Relaxed crystal structures

NpCu4Al8 (I4/mmm), relaxed in r2SCAN:
{"group": "I4/mmm", "cell": {"a": 8.777, "c": 5.074}, "sites": [["Np", "2a", 0, 0, 0], ["Cu", "8f", 0.25, 0.25, 0.25], ["Al", "8i", 0.3476, 0, 0], ["Al", "8j", 0.2802, 0.5, 0]]}

PaCu4Al8 (I4/mmm), relaxed in r2SCAN:
{"group": "I4/mmm", "cell": {"a": 8.78, "c": 5.095}, "sites": [["Pa", "2a", 0, 0, 0], ["Cu", "8f", 0.25, 0.25, 0.25], ["Al", "8i", 0.3482, 0, 0], ["Al", "8j", 0.2823, 0.5, 0]]}

ZrBe4Al8 (I4/mmm), relaxed in r2SCAN:
{"group": "I4/mmm", "cell": {"a": 8.732, "c": 4.744}, "sites": [["Zr", "2a", 0, 0, 0], ["Be", "8f", 0.25, 0.25, 0.25], ["Al", "8i", 0.3484, 0, 0], ["Al", "8j", 0.2846, 0.5, 0]]}

MgCu4Al8 (I4/mmm), relaxed in r2SCAN:
{"group": "I4/mmm", "cell": {"a": 8.715, "c": 5.051}, "sites": [["Mg", "2a", 0, 0, 0], ["Cu", "8f", 0.25, 0.25, 0.25], ["Al", "8i", 0.3466, 0, 0], ["Al", "8j", 0.2816, 0.5, 0]]}

NbCu4Al8 (I4/mmm), relaxed in r2SCAN:
{"group": "I4/mmm", "cell": {"a": 8.571, "c": 4.997}, "sites": [["Nb", "2a", 0, 0, 0], ["Cu", "8f", 0.25, 0.25, 0.25], ["Al", "8i", 0.342, 0, 0], ["Al", "8j", 0.2844, 0.5, 0]]}

ScCu4Al8H (I4/mmm), no spin, relaxed in r2SCAN:
{"group": "I4/mmm", "cell": {"a": 8.717, "c": 5.05}, "sites": [["Sc", "2a", 0, 0, 0], ["Cu", "8f", 0.25, 0.25, 0.25], ["Al", "8i", 0.3454, 0, 0], ["Al", "8j", 0.2745, 0.5, 0], ["H", "2b", 0, 0, 0.5]]}
